Relaxed structures: P-3m1 TiSe2(0001) on Fd-3m YIr2(111)

9 cells of TiSe2(0001) on 4 of YIr2(111), with [2-1-10] along [10-1]; the film is strained by −0.1% and −0.1% in the plane and +0.7% along its normal. The learned potential PET-MAD placed the film on the substrate, for up to three pairs of terminations. DFT then relaxed up to 6 Å on each side of the interface, with the rest of the substrate held and the rest of the film rigid, and the same atoms of each slab alone.

The interface (48 Ir, 36 Se, 18 Ti and 24 Y atoms), relaxed in r2SCAN+rVV10:
126
Lattice="10.6258 0 0 -5.3129 9.2022 0 0 0 38.4" pbc="T T F"
Y 0.009 3.064 7.618
Y 5.321 3.064 7.618
Y -2.648 7.666 7.618
Y 2.665 7.666 7.618
Ir 1.307 0.744 9.031
Ir 4.02 0.748 9.035
Ir 6.62 0.744 9.031
Ir 9.333 0.748 9.035
Ir 2.662 3.098 9.03
Ir 7.975 3.098 9.03
Ir -1.35 5.345 9.031
Ir 1.363 5.349 9.035
Ir 3.963 5.345 9.031
Ir 6.676 5.349 9.035
Ir 0.005 7.699 9.03
Ir 5.318 7.699 9.03
Y 0.004 3.067 10.759
Y 5.317 3.067 10.759
Y -2.653 7.668 10.759
Y 2.66 7.668 10.759
Ir 2.66 1.532 11.151
Ir 7.973 1.532 11.151
Ir 0.004 6.133 11.151
Ir 5.317 6.133 11.151
Y 0.001 -0.001 11.746
Y 5.314 -0.001 11.746
Y -2.655 4.6 11.746
Y 2.658 4.6 11.746
Ir 2.657 0 13.348
Ir 7.969 0 13.348
Ir -1.328 2.301 13.348
Ir 1.328 2.301 13.348
Ir 3.985 2.301 13.348
Ir 6.641 2.301 13.348
Ir 0 4.601 13.348
Ir 5.313 4.601 13.348
Ir -3.985 6.902 13.348
Ir -1.328 6.902 13.348
Ir 1.328 6.902 13.348
Ir 3.985 6.902 13.348
Y 2.651 4.605 14.996
Y 5.312 0.007 15.058
Y 10.615 0.007 15.059
Y 7.964 4.6 15.058
Ir -0.004 3.067 15.491
Ir 5.321 3.064 15.492
Ir -2.657 7.67 15.512
Ir 2.655 7.675 15.491
Y 2.659 1.52 16.119
Y 7.969 1.535 16.089
Y -0.014 6.144 16.121
Y 5.327 6.141 16.119
Ir 1.306 3.823 17.629
Ir 3.989 3.834 17.61
Ir 2.658 6.164 17.63
Ir 0.002 1.573 17.746
Ir 5.304 1.57 17.741
Ir -1.315 3.838 17.716
Ir 6.607 3.827 17.742
Ir -2.657 6.166 17.714
Ir -3.988 8.44 17.679
Ir -1.353 8.424 17.714
Ir 1.333 8.426 17.715
Ir 3.955 8.417 17.746
Y 7.971 1.533 19.306
Y 2.656 1.572 19.467
Y 0.034 6.122 19.468
Y 5.279 6.122 19.468
Ir 2.648 4.61 19.65
Ir 5.298 -0.001 19.822
Ir -2.66 4.62 19.821
Ir -5.301 9.2 19.821
Se -2.643 7.674 21.577
Se 0.791 1.572 21.711
Se 4.53 1.574 21.706
Se -0.9 4.504 21.708
Se 6.226 4.512 21.709
Se 0.974 7.746 21.707
Se 4.358 7.748 21.714
Se 7.98 1.541 22.032
Se 2.666 4.609 21.966
Ti -2.651 5.71 23.203
Ti -4.348 8.659 23.195
Ti -0.945 8.664 23.201
Ti 2.67 2.44 23.338
Ti 0.775 5.701 23.339
Ti 4.545 5.69 23.341
Ti -0.87 2.574 23.49
Ti 6.198 2.568 23.477
Ti 2.661 8.689 23.49
Se 2.665 0.457 24.806
Se 0.932 3.612 24.831
Se 4.4 3.607 24.834
Se 2.661 6.609 24.833
Se -0.937 6.689 24.811
Se 6.262 6.687 24.808
Se 6.14 0.484 24.866
Se 9.818 0.48 24.857
Se 7.976 3.662 24.866
Se 0.897 1.543 27.874
Se 4.439 1.543 27.874
Se 7.981 1.543 27.874
Se -0.874 4.611 27.874
Se 2.668 4.611 27.874
Se 6.21 4.611 27.874
Se -2.645 7.678 27.874
Se 0.897 7.678 27.874
Se 4.439 7.678 27.874
Ti -0.879 2.553 29.395
Ti 2.663 2.553 29.395
Ti 6.205 2.553 29.395
Ti -2.65 5.62 29.395
Ti 0.892 5.62 29.395
Ti 4.434 5.62 29.395
Ti -4.421 8.688 29.395
Ti -0.879 8.688 29.395
Ti 2.663 8.688 29.395
Se 2.669 0.518 30.915
Se 6.211 0.518 30.915
Se 9.753 0.518 30.915
Se 0.898 3.586 30.915
Se 4.44 3.586 30.915
Se 7.982 3.586 30.915
Se -0.873 6.653 30.915
Se 2.669 6.653 30.915
Se 6.211 6.653 30.915

The strained slab of P-3m1 TiSe2(0001) alone (36 Se and 18 Ti atoms), relaxed in r2SCAN+rVV10:
54
Lattice="10.6258 0 0 -5.3129 9.2022 0 0 0 22.4" pbc="T T F"
Se 0.887 1.549 6.646
Se 4.429 1.549 6.647
Se 7.971 1.549 6.647
Se -0.884 4.616 6.646
Se 2.658 4.616 6.647
Se 6.2 4.617 6.647
Se -2.655 7.684 6.646
Se 0.887 7.684 6.647
Se 4.429 7.684 6.647
Ti -0.889 2.59 8.172
Ti 2.653 2.591 8.171
Ti 6.195 2.591 8.172
Ti -2.66 5.658 8.168
Ti 0.882 5.658 8.169
Ti 4.424 5.658 8.173
Ti -4.431 8.726 8.167
Ti -0.889 8.726 8.173
Ti 2.652 8.726 8.17
Se 2.659 0.526 9.687
Se 6.202 0.526 9.688
Se 9.744 0.526 9.686
Se 0.889 3.593 9.687
Se 4.431 3.593 9.688
Se 7.973 3.593 9.687
Se -0.882 6.661 9.687
Se 2.66 6.661 9.687
Se 6.202 6.661 9.686
Se 0.892 1.558 12.668
Se 4.434 1.558 12.668
Se 7.976 1.558 12.668
Se -0.879 4.625 12.668
Se 2.664 4.625 12.668
Se 6.205 4.625 12.668
Se -2.649 7.692 12.668
Se 0.893 7.692 12.668
Se 4.435 7.692 12.668
Ti -0.884 2.567 14.19
Ti 2.658 2.567 14.19
Ti 6.2 2.567 14.19
Ti -2.655 5.634 14.19
Ti 0.887 5.634 14.19
Ti 4.429 5.634 14.19
Ti -4.426 8.702 14.19
Ti -0.884 8.702 14.19
Ti 2.658 8.702 14.19
Se 2.664 0.532 15.71
Se 6.206 0.532 15.71
Se 9.748 0.532 15.71
Se 0.893 3.6 15.71
Se 4.435 3.6 15.71
Se 7.977 3.6 15.71
Se -0.878 6.667 15.71
Se 2.664 6.667 15.71
Se 6.206 6.667 15.71

The interface (48 Ir, 36 Se, 18 Ti and 24 Y atoms), relaxed in r2SCAN+rVV10:
126
Lattice="10.6258 0 0 -5.3129 9.2022 0 0 0 35.84" pbc="T T F"
Ir 1.322 0.755 6.78
Ir 4.009 0.752 6.778
Ir 6.635 0.755 6.78
Ir 9.322 0.752 6.778
Ir 2.66 3.083 6.774
Ir 7.973 3.083 6.774
Ir -1.334 5.357 6.78
Ir 1.353 5.353 6.778
Ir 3.978 5.357 6.78
Ir 6.665 5.353 6.778
Ir 0.004 7.684 6.774
Ir 5.317 7.684 6.774
Y 0.005 3.065 8.044
Y 5.318 3.065 8.044
Y -2.651 7.666 8.044
Y 2.662 7.666 8.044
Ir 2.662 1.535 8.895
Ir 7.975 1.535 8.895
Ir 0.005 6.136 8.895
Ir 5.318 6.136 8.895
Y -2.653 4.599 9.358
Y 2.66 4.599 9.358
Y -5.309 9.2 9.358
Y 0.004 9.2 9.358
Ir -1.306 2.31 10.992
Ir 1.316 2.305 10.997
Ir 4.007 2.31 10.992
Ir 6.629 2.305 10.997
Ir 0.004 4.584 10.994
Ir 5.317 4.584 10.994
Ir -3.962 6.911 10.992
Ir -1.341 6.906 10.997
Ir 1.351 6.911 10.992
Ir 3.972 6.906 10.997
Ir -2.652 9.185 10.994
Ir 2.661 9.185 10.994
Y 0 0 12.639
Y 5.313 0 12.639
Y -2.656 4.601 12.639
Y 2.657 4.601 12.639
Ir -0.003 3.065 13.237
Ir 5.315 3.07 13.238
Ir -2.66 7.673 13.206
Ir 2.659 7.676 13.237
Y 2.66 1.538 13.605
Y 0.007 6.132 13.61
Y 5.312 6.131 13.606
Y 7.974 1.532 13.689
Ir 1.352 3.846 15.333
Ir 3.977 3.841 15.347
Ir -2.648 6.119 15.316
Ir 2.661 6.111 15.333
Ir -3.981 8.435 15.325
Ir -1.309 8.438 15.317
Ir -0.007 1.512 15.414
Ir 5.339 1.51 15.412
Ir -1.344 3.82 15.427
Ir 6.675 3.826 15.414
Ir 1.334 8.459 15.427
Ir 4.002 8.456 15.416
Y 2.665 1.482 16.798
Y -0.035 6.158 16.803
Y 5.365 6.157 16.799
Y 7.982 1.53 17.022
Ir 2.654 4.604 17.517
Ir -2.651 4.742 17.576
Ir -5.191 9.135 17.574
Ir -0.117 9.135 17.576
Y 0.148 3.144 17.939
Y 5.184 3.144 17.934
Y 2.666 7.506 17.939
Y -2.646 7.666 18.128
Se 2.665 2.536 19.708
Se 0.875 5.635 19.699
Se 4.455 5.635 19.71
Se -2.651 5.439 19.939
Se -4.575 8.782 19.934
Se -0.718 8.787 19.94
Se -1.034 2.464 20.263
Se 6.367 2.465 20.259
Se 2.668 8.875 20.262
Ti 2.66 0.502 21.461
Ti 0.922 3.568 21.478
Ti 4.41 3.597 21.474
Ti 2.692 6.629 21.478
Ti -0.898 6.659 21.461
Ti 6.211 6.655 21.462
Ti 6.152 0.482 21.84
Ti 9.824 0.468 21.828
Ti 7.975 3.646 21.839
Se -2.652 7.672 22.925
Se 2.665 4.602 22.966
Se 1.004 1.596 23.076
Se 4.325 1.598 23.06
Se -0.761 4.665 23.054
Se 6.096 4.666 23.062
Se 0.897 7.537 23.053
Se 4.438 7.544 23.078
Se 7.984 1.532 23.264
Se -0.867 2.556 26.108
Se 2.675 2.556 26.108
Se 6.217 2.556 26.108
Se -2.638 5.623 26.108
Se 0.904 5.623 26.108
Se 4.446 5.623 26.108
Se -4.409 8.691 26.108
Se -0.867 8.691 26.108
Se 2.675 8.691 26.108
Ti 2.67 0.498 27.629
Ti 6.211 0.498 27.629
Ti 9.753 0.498 27.629
Ti 0.899 3.565 27.629
Ti 4.441 3.565 27.629
Ti 7.982 3.565 27.629
Ti -0.872 6.632 27.629
Ti 2.669 6.632 27.629
Ti 6.211 6.632 27.629
Se 0.904 1.531 29.149
Se 4.446 1.531 29.149
Se 7.988 1.531 29.149
Se -0.867 4.598 29.149
Se 2.675 4.598 29.149
Se 6.217 4.598 29.149
Se -2.638 7.665 29.149
Se 0.904 7.665 29.149
Se 4.446 7.665 29.149

The interface (48 Ir, 36 Se, 18 Ti and 24 Y atoms), relaxed in r2SCAN+rVV10:
126
Lattice="10.6258 0 0 -5.3129 9.2022 0 0 0 38.4" pbc="T T F"
Ir -2.643 4.596 7.474
Ir 2.67 4.596 7.474
Ir -5.3 9.197 7.474
Ir 0.013 9.197 7.474
Y 0.004 3.06 7.886
Y 5.317 3.06 7.886
Y -2.652 7.661 7.886
Y 2.66 7.661 7.886
Ir 1.341 0.761 9.541
Ir 3.983 0.769 9.534
Ir 6.653 0.761 9.541
Ir 9.296 0.769 9.534
Ir 2.653 3.05 9.523
Ir 7.966 3.05 9.523
Ir -1.316 5.363 9.541
Ir 1.326 5.37 9.534
Ir 3.997 5.363 9.541
Ir 6.639 5.37 9.534
Ir -0.003 7.651 9.523
Ir 5.31 7.651 9.523
Y 0 3.063 11.168
Y 5.313 3.063 11.168
Y -2.656 7.664 11.168
Y 2.657 7.664 11.168
Ir 2.659 1.529 11.72
Ir 7.972 1.529 11.72
Ir 0.002 6.13 11.72
Ir 5.315 6.13 11.72
Y 2.656 4.596 12.219
Y 7.969 4.596 12.219
Y 0 9.197 12.219
Y 5.313 9.197 12.219
Ir 2.657 0 13.888
Ir 7.969 0 13.888
Ir -1.328 2.301 13.888
Ir 1.328 2.301 13.888
Ir 3.985 2.301 13.888
Ir 6.641 2.301 13.888
Ir 0 4.601 13.888
Ir 5.313 4.601 13.888
Ir -3.985 6.902 13.888
Ir -1.328 6.902 13.888
Ir 1.328 6.902 13.888
Ir 3.985 6.902 13.888
Y 5.317 0.014 15.473
Y 10.605 0.013 15.473
Y 2.649 4.606 15.494
Y 7.961 4.592 15.473
Ir -2.659 7.671 16.018
Ir 0.007 3.075 16.063
Ir 5.303 3.074 16.065
Ir 2.655 7.661 16.063
Y 7.965 1.537 16.588
Y 2.653 1.566 16.56
Y 0.02 6.125 16.562
Y 5.284 6.123 16.559
Ir -1.358 3.859 18.146
Ir -2.672 6.115 18.106
Ir -4.028 8.463 18.083
Ir -1.314 8.46 18.105
Ir 1.295 8.451 18.146
Ir -0.005 1.528 18.172
Ir 5.3 1.526 18.174
Ir 1.328 3.854 18.192
Ir 3.953 3.854 18.168
Ir 6.643 3.852 18.172
Ir 2.644 6.13 18.195
Ir 3.99 8.449 18.169
Y 2.636 1.177 19.817
Y -0.319 6.318 19.815
Y 5.609 6.336 19.813
Y 7.981 1.533 19.893
Se -2.648 5.616 21.812
Se -4.427 8.699 21.823
Se -0.866 8.701 21.811
Se -0.826 2.585 21.909
Se 6.164 2.587 21.909
Se 2.67 8.639 21.911
Se 2.673 2.672 22.103
Se 0.992 5.573 22.094
Se 4.343 5.566 22.106
Ti 2.675 0.475 23.469
Ti 6.224 0.526 23.46
Ti 9.732 0.528 23.469
Ti 7.98 3.566 23.46
Ti -0.915 6.675 23.461
Ti 6.249 6.666 23.471
Ti 4.509 3.541 23.643
Ti 0.833 3.555 23.639
Ti 2.659 6.72 23.641
Se 0.894 1.472 25.008
Se 4.446 1.466 25.016
Se 7.981 1.537 24.971
Se -0.935 4.638 25.009
Se 6.275 4.633 25.016
Se -2.646 7.673 25.001
Se 0.837 7.709 25.01
Se 4.494 7.708 25.008
Se 2.67 4.603 25.073
Se -0.869 2.557 28.004
Se 2.673 2.557 28.004
Se 6.215 2.557 28.004
Se -2.64 5.625 28.004
Se 0.902 5.625 28.004
Se 4.444 5.625 28.004
Se -4.411 8.692 28.004
Se -0.869 8.692 28.004
Se 2.673 8.692 28.004
Ti 2.668 0.499 29.526
Ti 6.21 0.499 29.526
Ti 9.752 0.499 29.526
Ti 0.897 3.567 29.526
Ti 4.439 3.567 29.526
Ti 7.981 3.567 29.526
Ti -0.874 6.634 29.526
Ti 2.668 6.634 29.526
Ti 6.209 6.634 29.526
Se 0.902 1.532 31.045
Se 4.444 1.532 31.045
Se 7.986 1.532 31.045
Se -0.868 4.6 31.045
Se 2.674 4.6 31.045
Se 6.215 4.6 31.045
Se -2.639 7.667 31.045
Se 0.903 7.667 31.045
Se 4.444 7.667 31.045
